Relaxed surfaces of Sc2TiO5 (P1)

Miller indices refer to the conventional cell with roughly a = 5.4 Å, b = 7.7 Å, c = 10.3 Å, alpha = 89.7°, beta = 89.6°, gamma = 69.3°. A slab's termination, or an adsorbate's site, needn't be the most stable one. Unless it was free, the lattice is the bulk crystal's, which may come from another functional.

A (1-30) slab (120 O, 48 Sc and 24 Ti atoms), relaxed in r2SCAN with the first 96 atoms held:
192
Lattice="10.2515 0 0 -0.1496 20.3082 0 0 0 26.609" pbc="T T F"
O 1.817 3.897 11.293
O 8.846 6.732 11.329
O 8.3 14.033 11.307
O 5.091 14.729 11.298
O 6.803 20.284 11.311
Sc 0.005 5.143 11.371
Sc 3.218 5.651 11.382
Sc 7.006 5.699 11.392
O 1.41 6.551 11.433
O 3.872 7.59 11.395
O 6.498 7.689 11.364
Sc 1.886 8.447 11.385
Ti 8.287 8.46 11.376
Ti 5.059 8.982 11.397
O 10.168 9.407 11.377
O 3.323 10.096 11.391
Sc -0.112 15.233 11.396
Sc 3.1 15.803 11.391
Ti 6.961 15.823 11.376
O 8.658 16.629 11.436
O 1.208 16.83 11.365
O 6.318 17.523 11.414
O 3.522 17.746 11.366
Ti 1.815 18.554 11.389
Sc 8.197 18.578 11.399
Sc 4.993 19.116 11.375
O 10.103 19.539 11.393
O 3.251 20.299 11.382
O 8.357 4.006 11.462
O 5.176 4.575 11.478
O 6.899 10.24 11.459
O 1.728 14.107 11.473
O 8.338 8.958 13.229
O 5.128 9.655 13.22
O 6.84 15.209 13.232
O 1.705 19.13 13.215
Sc 0.042 0.068 13.293
Sc 3.256 0.576 13.303
Sc 7.043 0.624 13.313
O 8.883 1.657 13.25
O 3.909 2.515 13.316
O 6.535 2.614 13.286
Sc 1.923 3.372 13.306
Ti 8.324 3.385 13.298
Ti 5.096 3.907 13.318
O 10.205 4.332 13.298
O 3.361 5.022 13.313
Sc -0.075 10.158 13.317
Sc 3.137 10.728 13.313
Ti 6.998 10.748 13.298
O 1.245 11.755 13.286
O 6.356 12.448 13.336
O 3.56 12.671 13.288
Ti 1.852 13.48 13.311
Sc 8.234 13.503 13.321
Sc 5.031 14.041 13.297
O 10.141 14.464 13.315
O 3.289 15.224 13.304
O 1.447 1.476 13.354
O 6.936 5.165 13.381
O 1.766 9.032 13.394
O 8.696 11.554 13.357
O 8.245 19.239 13.383
O 5.064 19.808 13.399
O 5.165 4.58 15.141
O 1.742 14.055 15.136
O 8.375 3.883 15.15
Sc -0.037 5.083 15.239
Sc 3.175 5.653 15.234
Ti 7.035 5.673 15.219
O 1.282 6.68 15.208
O 3.597 7.596 15.21
Ti 1.89 8.405 15.232
Sc 8.271 8.428 15.242
Sc 5.068 8.966 15.218
O 10.178 9.389 15.236
O 3.326 10.149 15.225
O 6.877 10.134 15.154
Sc -0.07 15.301 15.214
Sc 3.143 15.809 15.225
Sc 6.931 15.857 15.235
O 8.771 16.89 15.172
O 3.797 17.749 15.238
O 6.423 17.847 15.207
Sc 1.811 18.605 15.228
Ti 8.212 18.618 15.219
Ti 4.984 19.14 15.24
O 10.093 19.566 15.22
O 3.248 20.255 15.234
O 6.974 0.09 15.302
O 1.803 3.957 15.316
O 8.733 6.479 15.279
O 6.393 7.373 15.257
O 8.282 14.164 15.305
O 5.101 14.733 15.321
O 1.335 16.709 15.276
O 1.366 16.778 7.196
O 6.419 17.792 7.202
O 3.432 20.09 7.385
O 1.67 14.222 7.488
O 8.755 16.906 7.533
O 9.995 19.43 7.514
O 8.338 14.272 7.608
Sc -0.053 15.322 7.62
Sc 3.121 15.665 7.571
Sc 6.924 15.818 7.641
Sc 1.866 18.614 7.571
O 6.83 20.2 7.641
O 5.075 14.814 7.672
O 3.801 17.632 7.731
Ti 8.254 18.668 7.669
Ti 4.983 19.044 7.715
O 1.378 1.571 9.347
O 3.671 2.477 9.341
O 8.818 11.821 9.304
Sc 0.041 0.035 9.428
Sc 3.239 0.577 9.386
Ti 7.091 0.592 9.394
O 8.774 1.402 9.438
O 6.412 2.263 9.399
O 3.228 4.888 9.423
O 6.898 4.878 9.445
O 1.75 9.105 9.429
O 1.366 11.629 9.43
O 3.818 12.644 9.36
O 6.468 12.766 9.396
Sc 1.837 13.521 9.402
Ti 8.256 13.541 9.38
Ti 5.01 14.026 9.425
O 8.266 19.052 9.433
O 5.04 19.727 9.42
Sc 8.311 3.419 9.543
Sc 5.095 3.893 9.538
O 0.068 4.13 9.465
Sc 0.003 10.168 9.533
Sc 3.147 10.603 9.502
O 10.136 14.553 9.471
O 3.234 15.196 9.468
O 6.87 15.354 9.541
O 1.706 19.154 9.495
Ti 1.919 3.435 9.558
O 8.35 9.174 9.585
O 5.131 9.763 9.621
Sc 6.974 10.718 9.573
Ti 1.898 3.434 17.048
O 6.908 4.927 17.027
O 1.769 9.031 17.007
O 1.355 1.594 17.123
Sc 8.309 3.38 17.075
Sc 5.07 3.901 17.062
Sc -0.03 10.176 17.064
Sc 3.204 10.608 17.119
Sc 6.967 10.702 17.062
O 10.125 14.533 17.137
O 8.304 19.083 17.092
O 5.017 19.768 17.081
Sc 0.018 0.033 17.193
Sc 3.213 0.592 17.224
Ti 7.058 0.573 17.238
O 0.059 4.116 17.164
O 3.226 4.911 17.173
O 8.377 9.253 17.177
O 5.128 9.862 17.154
O 8.86 11.858 17.155
O 6.469 12.815 17.166
Ti 8.268 13.539 17.177
Ti 4.996 14.029 17.198
O 3.281 15.21 17.178
O 6.924 15.479 17.184
O 1.707 19.151 17.18
O 8.761 1.401 17.283
O 6.419 2.291 17.274
O 3.652 2.505 17.328
O 3.81 12.669 17.25
Sc 1.823 13.51 17.262
O 1.398 11.598 17.409
Ti 6.934 15.738 18.931
O 1.222 16.867 18.891
Ti 1.765 18.654 18.94
O 8.247 14.203 18.97
O 5.173 14.85 18.975
Sc 10.138 15.306 18.985
Sc 8.204 18.574 19.02
Sc 4.935 19.027 18.984
O 6.771 20.148 18.989
Sc 3.064 15.757 19.052
O 6.331 17.512 19.124
O -0.015 19.385 19.106
O 3.117 20.098 19.1
O 1.654 14.295 19.195
O 8.637 16.663 19.439
O 3.496 17.673 19.464

A (1-30) slab (120 O, 48 Sc and 24 Ti atoms), relaxed in r2SCAN with the first 64 atoms held:
192
Lattice="10.2515 0 0 -0.1496 20.3082 0 0 0 24.6926" pbc="T T F"
O 1.817 3.897 11.293
O 8.846 6.732 11.329
O 8.3 14.033 11.307
O 5.091 14.729 11.298
O 6.803 20.284 11.311
Sc 0.005 5.143 11.371
Sc 3.218 5.651 11.382
Sc 7.006 5.699 11.392
O 1.41 6.551 11.433
O 3.872 7.59 11.395
O 6.498 7.689 11.364
Sc 1.886 8.447 11.385
Ti 8.287 8.46 11.376
Ti 5.059 8.982 11.397
O 10.168 9.407 11.377
O 3.323 10.096 11.391
Sc -0.112 15.233 11.396
Sc 3.1 15.803 11.391
Ti 6.961 15.823 11.376
O 8.658 16.629 11.436
O 1.208 16.83 11.365
O 6.318 17.523 11.414
O 3.522 17.746 11.366
Ti 1.815 18.554 11.389
Sc 8.197 18.578 11.399
Sc 4.993 19.116 11.375
O 10.103 19.539 11.393
O 3.251 20.299 11.382
O 8.357 4.006 11.462
O 5.176 4.575 11.478
O 6.899 10.24 11.459
O 1.728 14.107 11.473
O 8.338 8.958 13.229
O 5.128 9.655 13.22
O 6.84 15.209 13.232
O 1.705 19.13 13.215
Sc 0.042 0.068 13.293
Sc 3.256 0.576 13.303
Sc 7.043 0.624 13.313
O 8.883 1.657 13.25
O 3.909 2.515 13.316
O 6.535 2.614 13.286
Sc 1.923 3.372 13.306
Ti 8.324 3.385 13.298
Ti 5.096 3.907 13.318
O 10.205 4.332 13.298
O 3.361 5.022 13.313
Sc -0.075 10.158 13.317
Sc 3.137 10.728 13.313
Ti 6.998 10.748 13.298
O 1.245 11.755 13.286
O 6.356 12.448 13.336
O 3.56 12.671 13.288
Ti 1.852 13.48 13.311
Sc 8.234 13.503 13.321
Sc 5.031 14.041 13.297
O 10.141 14.464 13.315
O 3.289 15.224 13.304
O 1.447 1.476 13.354
O 6.936 5.165 13.381
O 1.766 9.032 13.394
O 8.696 11.554 13.357
O 8.245 19.239 13.383
O 5.064 19.808 13.399
O 8.721 6.514 7.188
O 3.616 7.478 7.162
O 1.362 16.777 7.211
O 6.416 17.785 7.204
O 3.431 20.106 7.405
O 8.325 4.07 7.539
O 5.269 4.785 7.477
Sc 3.186 5.591 7.534
O 0.087 9.198 7.528
O 3.204 9.897 7.518
O 6.828 9.922 7.474
O 1.67 14.22 7.504
O 8.753 16.896 7.526
O 9.99 19.407 7.515
O 1.752 4.004 7.619
Sc 10.176 5.137 7.618
O 1.322 6.64 7.555
Sc 8.255 8.433 7.599
Sc 5.062 8.845 7.64
O 8.342 14.267 7.627
Sc -0.051 15.313 7.625
Sc 3.116 15.669 7.572
Sc 6.927 15.814 7.634
Sc 1.868 18.618 7.564
Ti 7.01 5.533 7.671
O 6.44 7.321 7.719
Ti 1.866 8.468 7.661
O 5.073 14.835 7.678
O 3.799 17.642 7.717
Ti 8.241 18.654 7.664
Ti 4.983 19.061 7.715
O 6.802 20.185 7.656
O 8.814 11.796 9.323
Sc 3.237 0.58 9.401
Ti 7.071 0.588 9.408
O 1.342 1.567 9.353
O 6.421 2.28 9.424
O 3.639 2.522 9.369
Ti 1.916 3.35 9.38
Sc 8.319 3.339 9.426
Sc 5.102 3.906 9.399
O 3.358 5.088 9.428
O 1.815 8.902 9.425
Sc -0.028 10.194 9.399
Sc 3.19 10.708 9.391
Sc 6.969 10.741 9.359
O 3.826 12.67 9.391
O 6.468 12.779 9.38
Sc 1.831 13.51 9.405
Ti 8.252 13.535 9.389
Ti 5.025 14.059 9.429
O 8.26 19.029 9.429
O 5.024 19.744 9.428
Sc -0.128 20.297 9.425
O 8.768 1.354 9.45
O 10.206 4.341 9.473
O 6.941 5.063 9.457
O 8.357 9.062 9.517
O 5.11 9.627 9.549
O 1.379 11.586 9.472
O 10.141 14.537 9.479
O 3.229 15.196 9.47
O 6.864 15.349 9.54
O 1.715 19.169 9.49
O 6.896 10.128 15.139
O 8.423 3.821 15.174
O 5.116 4.537 15.157
O 1.287 6.653 15.241
O 10.18 9.425 15.213
O 3.267 10.155 15.228
O 1.763 14.04 15.2
O 6.431 17.894 15.233
O 10.092 19.586 15.209
O 7.017 0.204 15.26
O 1.823 3.916 15.261
Sc -0.03 5.085 15.272
Sc 3.171 5.672 15.283
Ti 7.023 5.659 15.305
O 6.393 7.36 15.349
O 3.598 7.603 15.295
Ti 1.886 8.431 15.288
Sc 8.286 8.441 15.342
Sc 5.071 8.985 15.281
O 8.264 14.161 15.254
O 5.094 14.677 15.255
Sc -0.057 15.276 15.285
Sc 3.163 15.784 15.308
Sc 6.924 15.872 15.288
O 8.777 16.877 15.255
O 3.795 17.758 15.324
Sc 1.799 18.615 15.335
Ti 8.236 18.617 15.259
Ti 4.973 19.15 15.283
O 3.251 20.284 15.26
O 8.726 6.444 15.37
O 1.362 16.683 15.396
O 8.813 11.88 16.941
Ti 7.046 0.522 17.011
O 1.338 1.627 16.96
Ti 1.881 3.432 17.021
O 1.723 9.08 17.025
Sc -0.047 10.282 17.032
O 3.844 12.573 16.991
Ti 8.264 13.625 17.008
Ti 5.08 14.016 17
O 8.224 19.269 17.023
Sc 0.003 0.078 17.061
Sc 3.171 0.541 17.142
Sc 8.312 3.354 17.101
Sc 5.045 3.816 17.059
O 6.877 4.892 17.066
Sc 3.22 10.622 17.132
Sc 6.971 10.728 17.076
Sc 1.943 13.506 17.136
O 5.133 19.938 17.056
O 6.433 2.267 17.169
O 0.099 4.127 17.192
O 3.228 4.868 17.166
O 8.422 9.28 17.225
O 5.121 9.842 17.158
O 10.016 14.36 17.169
O 6.784 15.092 17.161
O 3.494 15.025 17.284
O 1.617 19.37 17.258
O 8.737 1.42 17.524
O 6.482 12.693 17.48
O 3.607 2.445 17.559
O 1.423 11.669 17.567

A (1-30) slab (180 O, 72 Sc and 36 Ti atoms), relaxed in r2SCAN with the first 128 atoms held:
288
Lattice="10.2515 0 0 -0.1496 20.3082 0 0 0 32.3737" pbc="T T F"
O 8.338 8.958 13.229
O 5.128 9.655 13.22
O 6.84 15.209 13.232
O 1.705 19.13 13.215
Sc 0.042 0.068 13.293
Sc 3.256 0.576 13.303
Sc 7.043 0.624 13.313
O 8.883 1.657 13.25
O 3.909 2.515 13.316
O 6.535 2.614 13.286
Sc 1.923 3.372 13.306
Ti 8.324 3.385 13.298
Ti 5.096 3.907 13.318
O 10.205 4.332 13.298
O 3.361 5.022 13.313
Sc -0.075 10.158 13.317
Sc 3.137 10.728 13.313
Ti 6.998 10.748 13.298
O 1.245 11.755 13.286
O 6.356 12.448 13.336
O 3.56 12.671 13.288
Ti 1.852 13.48 13.311
Sc 8.234 13.503 13.321
Sc 5.031 14.041 13.297
O 10.141 14.464 13.315
O 3.289 15.224 13.304
O 1.447 1.476 13.354
O 6.936 5.165 13.381
O 1.766 9.032 13.394
O 8.696 11.554 13.357
O 8.245 19.239 13.383
O 5.064 19.808 13.399
O 5.165 4.58 15.141
O 1.742 14.055 15.136
O 8.375 3.883 15.15
Sc -0.037 5.083 15.239
Sc 3.175 5.653 15.234
Ti 7.035 5.673 15.219
O 1.282 6.68 15.208
O 3.597 7.596 15.21
Ti 1.89 8.405 15.232
Sc 8.271 8.428 15.242
Sc 5.068 8.966 15.218
O 10.178 9.389 15.236
O 3.326 10.149 15.225
O 6.877 10.134 15.154
Sc -0.07 15.301 15.214
Sc 3.143 15.809 15.225
Sc 6.931 15.857 15.235
O 8.771 16.89 15.172
O 3.797 17.749 15.238
O 6.423 17.847 15.207
Sc 1.811 18.605 15.228
Ti 8.212 18.618 15.219
Ti 4.984 19.14 15.24
O 10.093 19.566 15.22
O 3.248 20.255 15.234
O 6.974 0.09 15.302
O 1.803 3.957 15.316
O 8.733 6.479 15.279
O 6.393 7.373 15.257
O 8.282 14.164 15.305
O 5.101 14.733 15.321
O 1.335 16.709 15.276
Ti 7.073 0.598 17.141
O 1.32 1.605 17.129
O 3.634 2.521 17.131
Sc 5.105 3.891 17.14
O 3.363 5.074 17.147
O 6.915 5.059 17.076
O 1.78 8.98 17.058
Sc -0.033 10.226 17.136
Sc 3.181 10.734 17.146
O 8.808 11.815 17.093
O 6.461 12.772 17.129
Sc 1.848 13.53 17.15
Ti 8.249 13.543 17.141
O 10.13 14.491 17.141
O 8.263 19.117 17.072
O 5.053 19.813 17.063
Sc 0 0.008 17.16
Sc 3.212 0.578 17.156
O 8.77 1.404 17.2
O 6.43 2.298 17.179
Ti 1.927 3.33 17.154
Sc 8.309 3.353 17.164
O 10.215 4.314 17.158
O 8.319 9.089 17.226
O 5.139 9.658 17.243
Sc 6.968 10.782 17.157
O 1.372 11.634 17.198
O 3.834 12.674 17.159
Ti 5.021 14.066 17.161
O 3.286 15.18 17.156
O 6.861 15.324 17.224
O 1.691 19.191 17.237
O 1.817 3.905 18.979
O 8.845 6.74 19.015
O 8.3 14.042 18.994
O 5.09 14.738 18.984
O 6.803 20.293 18.997
O 3.401 -0.001 19.069
O 8.356 4.014 19.148
Sc 0.004 5.151 19.058
Sc 3.218 5.659 19.068
Sc 7.005 5.707 19.078
O 1.41 6.559 19.119
O 3.871 7.599 19.081
O 6.498 7.697 19.05
Sc 1.885 8.455 19.071
Ti 8.287 8.468 19.062
Ti 5.058 8.991 19.083
O 10.168 9.416 19.063
O 3.323 10.105 19.077
O 6.899 10.249 19.145
Sc -0.112 15.241 19.082
Sc 3.1 15.812 19.078
Ti 6.96 15.831 19.062
O 8.658 16.637 19.122
O 1.207 16.838 19.051
O 6.318 17.531 19.1
O 3.522 17.755 19.053
Ti 1.815 18.563 19.075
Sc 8.196 18.586 19.085
Sc 4.993 19.124 19.062
O 10.103 19.547 19.08
O 5.176 4.583 19.164
O 1.728 14.116 19.159
O 1.369 16.767 7.163
O 6.42 17.77 7.2
O 3.455 20.071 7.377
O 1.665 14.215 7.483
O 8.758 16.889 7.531
O 9.987 19.408 7.507
O 8.341 14.263 7.596
Sc -0.053 15.328 7.609
Sc 3.12 15.661 7.553
Sc 6.927 15.817 7.635
Sc 1.879 18.599 7.553
O 6.828 20.169 7.65
O 5.076 14.81 7.663
O 3.799 17.612 7.719
Ti 8.256 18.654 7.685
Ti 4.995 19.023 7.727
O 1.386 1.542 9.321
O 8.817 11.831 9.306
O 3.81 12.649 9.34
Sc 0.049 0.012 9.416
Sc 3.248 0.543 9.371
Ti 7.093 0.562 9.405
O 8.777 1.373 9.422
O 6.42 2.237 9.402
O 3.682 2.44 9.373
O 3.214 4.848 9.402
O 6.903 4.848 9.422
O 1.734 9.124 9.402
O 6.467 12.774 9.383
Sc 1.829 13.54 9.395
Ti 8.261 13.562 9.364
Ti 5.006 14.028 9.408
O 5.046 19.677 9.44
Sc 8.324 3.375 9.543
Sc 5.09 3.85 9.542
O 0.088 4.093 9.474
Sc -0.001 10.199 9.549
Sc 3.133 10.636 9.502
O 1.358 11.65 9.45
O 10.129 14.566 9.471
O 3.229 15.201 9.458
O 6.883 15.358 9.542
O 8.269 19.017 9.454
O 1.715 19.125 9.474
Ti 1.929 3.383 9.598
O 8.357 9.191 9.57
O 5.132 9.802 9.616
Sc 6.983 10.759 9.584
O 1.849 3.827 11.347
Sc 0.003 5.131 11.324
Sc 3.223 5.651 11.316
Sc 7.011 5.686 11.3
O 8.849 6.707 11.258
O 3.867 7.593 11.303
O 6.501 7.698 11.308
Sc 1.88 8.444 11.323
Ti 8.287 8.464 11.319
Ti 5.065 9 11.345
O 8.293 14.034 11.29
O 5.081 14.713 11.272
O 1.201 16.847 11.349
O 3.229 20.304 11.345
O 6.811 20.289 11.304
O 1.417 6.511 11.398
O 10.177 9.421 11.402
O 3.287 10.119 11.39
Sc 10.135 15.23 11.415
Sc 3.099 15.788 11.391
Ti 6.966 15.802 11.393
O 6.326 17.518 11.444
O 3.517 17.741 11.409
Ti 1.82 18.562 11.389
Sc 4.992 19.092 11.431
O -0.119 19.568 11.368
O 8.384 3.974 11.451
O 5.143 4.561 11.463
O 6.917 10.255 11.472
O 1.726 14.106 11.471
O 8.66 16.626 11.492
Sc 8.203 18.561 11.451
Sc 7.049 0.661 20.926
O 8.894 1.685 20.888
O 6.542 2.638 20.948
Sc 1.94 3.364 20.941
O 8.377 8.92 20.926
O 5.079 9.649 20.924
O 6.862 15.225 20.897
O 1.706 19.112 20.93
Sc 0.051 0.072 20.961
Sc 3.251 0.555 21.001
O 1.456 1.477 20.995
O 3.917 2.512 20.991
Ti 8.328 3.407 20.978
Ti 5.09 3.926 21.002
O 10.204 4.37 20.995
O 3.376 5.042 21.012
O 1.786 8.988 21.024
Sc -0.069 10.162 21.037
Sc 3.133 10.756 21.05
O 1.254 11.734 21.006
Sc 5.033 14.086 21.05
O -0.099 14.495 20.984
O 3.239 15.265 21.003
O 6.929 5.178 21.117
Ti 6.994 10.754 21.059
O 8.699 11.537 21.115
O 6.359 12.461 21.11
O 3.567 12.693 21.052
Ti 1.85 13.505 21.052
Sc 8.242 13.524 21.091
O 8.244 19.262 21.06
O 5.065 19.801 21.114
Sc 8.288 8.433 22.841
Ti 1.865 8.486 22.77
Sc 5.02 8.956 22.825
O 6.871 9.992 22.811
O 1.715 14.132 22.804
Sc -0.067 15.304 22.821
Sc 6.944 15.841 22.808
O 7.064 0.276 22.914
O 8.421 3.84 22.863
O 1.826 3.893 22.928
O 5.123 4.524 22.86
O 1.319 6.652 22.888
O 0.045 9.179 22.926
O 5.098 14.998 22.918
Sc 3.157 15.73 22.901
O 8.826 16.97 22.885
O 6.437 17.913 22.93
Ti 8.235 18.661 22.932
O 10.088 19.637 22.899
Sc -0.012 5.102 22.957
Sc 3.173 5.654 22.991
Ti 7.019 5.65 23.028
O 3.163 9.969 22.955
O 8.347 14.371 22.963
O 3.769 17.76 23.037
Ti 4.962 19.12 22.971
O 3.232 20.294 22.957
O 8.727 6.466 23.081
O 6.389 7.368 23.061
O 3.62 7.561 23.065
Sc 1.783 18.61 23.052
O 1.357 16.696 23.207
Ti 7.054 0.533 24.663
O 1.339 1.631 24.661
Ti 1.879 3.425 24.694
O 8.211 19.293 24.722
O 5.149 19.944 24.726
Sc 10.249 0.091 24.758
Sc 3.172 0.537 24.833
Sc 8.321 3.356 24.791
Sc 5.045 3.799 24.761
O 6.881 4.914 24.779
O 6.444 2.289 24.874
O 0.107 4.149 24.872
O 3.218 4.863 24.871
O 1.61 19.378 24.977
O 8.749 1.442 25.209
O 3.611 2.442 25.245

A (1-30) slab (180 O, 72 Sc and 36 Ti atoms), relaxed in r2SCAN with the first 96 atoms held:
288
Lattice="10.2515 0 0 -0.1496 20.3082 0 0 0 30.4574" pbc="T T F"
O 8.338 8.958 13.229
O 5.128 9.655 13.22
O 6.84 15.209 13.232
O 1.705 19.13 13.215
Sc 0.042 0.068 13.293
Sc 3.256 0.576 13.303
Sc 7.043 0.624 13.313
O 8.883 1.657 13.25
O 3.909 2.515 13.316
O 6.535 2.614 13.286
Sc 1.923 3.372 13.306
Ti 8.324 3.385 13.298
Ti 5.096 3.907 13.318
O 10.205 4.332 13.298
O 3.361 5.022 13.313
Sc -0.075 10.158 13.317
Sc 3.137 10.728 13.313
Ti 6.998 10.748 13.298
O 1.245 11.755 13.286
O 6.356 12.448 13.336
O 3.56 12.671 13.288
Ti 1.852 13.48 13.311
Sc 8.234 13.503 13.321
Sc 5.031 14.041 13.297
O 10.141 14.464 13.315
O 3.289 15.224 13.304
O 1.447 1.476 13.354
O 6.936 5.165 13.381
O 1.766 9.032 13.394
O 8.696 11.554 13.357
O 8.245 19.239 13.383
O 5.064 19.808 13.399
O 5.165 4.58 15.141
O 1.742 14.055 15.136
O 8.375 3.883 15.15
Sc -0.037 5.083 15.239
Sc 3.175 5.653 15.234
Ti 7.035 5.673 15.219
O 1.282 6.68 15.208
O 3.597 7.596 15.21
Ti 1.89 8.405 15.232
Sc 8.271 8.428 15.242
Sc 5.068 8.966 15.218
O 10.178 9.389 15.236
O 3.326 10.149 15.225
O 6.877 10.134 15.154
Sc -0.07 15.301 15.214
Sc 3.143 15.809 15.225
Sc 6.931 15.857 15.235
O 8.771 16.89 15.172
O 3.797 17.749 15.238
O 6.423 17.847 15.207
Sc 1.811 18.605 15.228
Ti 8.212 18.618 15.219
Ti 4.984 19.14 15.24
O 10.093 19.566 15.22
O 3.248 20.255 15.234
O 6.974 0.09 15.302
O 1.803 3.957 15.316
O 8.733 6.479 15.279
O 6.393 7.373 15.257
O 8.282 14.164 15.305
O 5.101 14.733 15.321
O 1.335 16.709 15.276
Ti 7.073 0.598 17.141
O 1.32 1.605 17.129
O 3.634 2.521 17.131
Sc 5.105 3.891 17.14
O 3.363 5.074 17.147
O 6.915 5.059 17.076
O 1.78 8.98 17.058
Sc -0.033 10.226 17.136
Sc 3.181 10.734 17.146
O 8.808 11.815 17.093
O 6.461 12.772 17.129
Sc 1.848 13.53 17.15
Ti 8.249 13.543 17.141
O 10.13 14.491 17.141
O 8.263 19.117 17.072
O 5.053 19.813 17.063
Sc 0 0.008 17.16
Sc 3.212 0.578 17.156
O 8.77 1.404 17.2
O 6.43 2.298 17.179
Ti 1.927 3.33 17.154
Sc 8.309 3.353 17.164
O 10.215 4.314 17.158
O 8.319 9.089 17.226
O 5.139 9.658 17.243
Sc 6.968 10.782 17.157
O 1.372 11.634 17.198
O 3.834 12.674 17.159
Ti 5.021 14.066 17.161
O 3.286 15.18 17.156
O 6.861 15.324 17.224
O 1.691 19.191 17.237
O 8.724 6.507 7.192
O 3.619 7.466 7.165
O 1.361 16.763 7.198
O 6.416 17.766 7.22
O 3.448 20.086 7.4
O 5.282 4.779 7.485
Sc 3.19 5.579 7.528
O 0.096 9.184 7.543
O 3.202 9.881 7.528
O 6.829 9.912 7.47
O 1.665 14.207 7.507
O 8.753 16.878 7.542
O 9.979 19.39 7.518
O 1.749 3.997 7.602
O 8.321 4.064 7.553
Sc 10.175 5.127 7.622
O 1.326 6.627 7.574
Sc 8.258 8.421 7.603
Sc 5.063 8.831 7.644
O 8.344 14.252 7.62
Sc -0.052 15.307 7.627
Sc 3.112 15.657 7.567
Sc 6.929 15.806 7.637
Sc 1.877 18.601 7.56
Ti 7.015 5.527 7.695
O 6.445 7.318 7.736
Ti 1.869 8.448 7.689
O 5.073 14.824 7.675
O 3.793 17.621 7.723
Ti 8.24 18.638 7.693
Ti 4.989 19.038 7.739
O 6.804 20.164 7.674
O 1.343 1.557 9.322
O 3.642 2.519 9.338
Sc 6.97 10.738 9.343
O 8.817 11.787 9.314
Sc 3.245 0.569 9.38
Ti 7.072 0.575 9.421
O 6.422 2.271 9.435
Ti 1.918 3.33 9.355
Sc 8.319 3.331 9.437
Sc 5.11 3.899 9.401
O 3.365 5.09 9.42
Sc -0.02 10.185 9.399
Sc 3.189 10.701 9.387
O 3.824 12.662 9.384
O 6.468 12.774 9.369
Sc 1.826 13.505 9.406
Ti 8.255 13.527 9.374
Ti 5.022 14.05 9.417
Sc -0.126 20.286 9.416
O 8.768 1.344 9.454
O 10.205 4.341 9.477
O 6.949 5.068 9.485
O 1.823 8.878 9.458
O 8.36 9.054 9.522
O 1.38 11.578 9.472
O 10.135 14.532 9.484
O 3.223 15.188 9.468
O 6.869 15.351 9.547
O 8.265 19.003 9.46
O 1.721 19.156 9.477
O 5.024 19.706 9.453
O 5.112 9.616 9.554
O 3.377 0.014 11.342
O 1.827 3.881 11.259
O 8.853 6.737 11.34
O 8.288 14.03 11.291
O 5.082 14.728 11.28
O 1.195 16.848 11.34
O 6.802 20.282 11.306
Sc 0.015 5.131 11.383
Sc 3.214 5.624 11.373
Sc 7.014 5.716 11.439
O 3.882 7.576 11.42
O 6.505 7.693 11.373
Sc 1.905 8.426 11.443
Ti 8.291 8.473 11.38
Ti 5.057 8.99 11.405
O 10.17 9.415 11.372
O 3.332 10.104 11.38
O 6.903 10.237 11.435
Sc 10.131 15.223 11.413
Sc 3.093 15.79 11.392
Ti 6.963 15.8 11.395
O 6.321 17.517 11.447
O 3.51 17.746 11.407
Ti 1.811 18.563 11.39
Sc 4.988 19.093 11.435
O -0.12 19.551 11.369
O 8.366 3.991 11.471
O 5.171 4.563 11.471
O 1.418 6.535 11.48
O 1.725 14.102 11.475
O 8.658 16.621 11.491
Sc 8.195 18.554 11.457
O 1.825 3.882 19.004
Sc 0.012 5.142 19.038
Sc 7.016 5.732 19.002
O 8.854 6.748 18.966
O 6.501 7.702 19.029
Sc 1.901 8.439 19.018
O 8.298 14.027 19
O 5.083 14.741 18.989
O 3.506 17.756 19.012
Sc 8.195 18.568 19.039
Sc 4.986 19.102 19.011
O 6.798 20.302 18.988
O 3.375 0.024 19.113
O 8.361 4.008 19.145
Sc 3.216 5.637 19.073
O 1.416 6.548 19.083
O 3.878 7.588 19.069
Ti 8.288 8.479 19.054
Ti 5.055 9.002 19.08
O 10.165 9.435 19.072
O 3.332 10.115 19.088
O 1.727 14.119 19.15
Sc 10.135 15.229 19.061
Sc 3.089 15.8 19.072
Ti 6.966 15.808 19.053
O 8.66 16.633 19.077
O 1.192 16.859 19.075
O 6.323 17.527 19.094
Ti 1.805 18.574 19.081
O -0.117 19.564 19.108
O 5.177 4.573 19.186
O 6.895 10.231 19.194
O 8.394 8.889 20.939
O 5.072 9.61 20.929
O 6.865 15.205 20.894
Sc 7.038 0.637 21.036
O 8.889 1.644 21.01
O 6.546 2.662 20.99
Ti 8.35 3.39 21.011
Ti 5.091 3.916 21.044
O 10.205 4.358 20.966
O 3.357 5.051 21.029
O 7.001 5.305 20.985
O 1.791 8.981 21
Sc -0.061 10.156 21.041
O 1.248 11.732 21.008
Sc 5.034 14.058 21.048
O -0.108 14.504 20.966
O 3.226 15.232 20.988
O 1.732 19.108 20.978
O 8.227 19.224 20.989
O 5.061 19.727 20.997
Sc 0.057 0.052 21.065
Sc 3.283 0.556 21.096
O 3.91 2.527 21.103
Sc 1.911 3.379 21.109
Sc 3.131 10.744 21.056
Ti 6.986 10.736 21.099
O 6.359 12.442 21.129
O 3.56 12.68 21.055
Ti 1.847 13.507 21.055
Sc 8.254 13.51 21.117
O 1.478 1.448 21.202
O 8.692 11.516 21.155
Ti 7.016 5.604 22.736
O 1.305 6.696 22.706
O 8.776 16.947 22.679
O 3.807 17.636 22.743
Ti 8.224 18.696 22.746
Ti 5.052 19.079 22.743
O 8.332 4.041 22.772
O 5.261 4.715 22.805
Sc -0.035 5.152 22.819
Ti 1.846 8.497 22.764
Sc 5.006 8.884 22.827
O 6.84 9.968 22.845
O 1.686 14.15 22.786
Sc -0.086 15.364 22.787
Sc 6.939 15.802 22.835
Sc 3.134 5.611 22.908
O 6.402 7.35 22.921
Sc 8.279 8.425 22.866
O 0.071 9.198 22.949
O 3.184 9.939 22.928
O 5.086 14.915 22.917
Sc 3.184 15.693 22.895
Sc 1.92 18.573 22.904
O 9.963 19.43 22.934
O 6.752 20.158 22.904
O 1.726 4.137 23.032
O 8.389 14.353 22.989
O 3.48 20.088 23.059
O 6.449 17.76 23.239
O 8.707 6.498 23.275
O 3.571 7.516 23.32
O 1.388 16.738 23.338
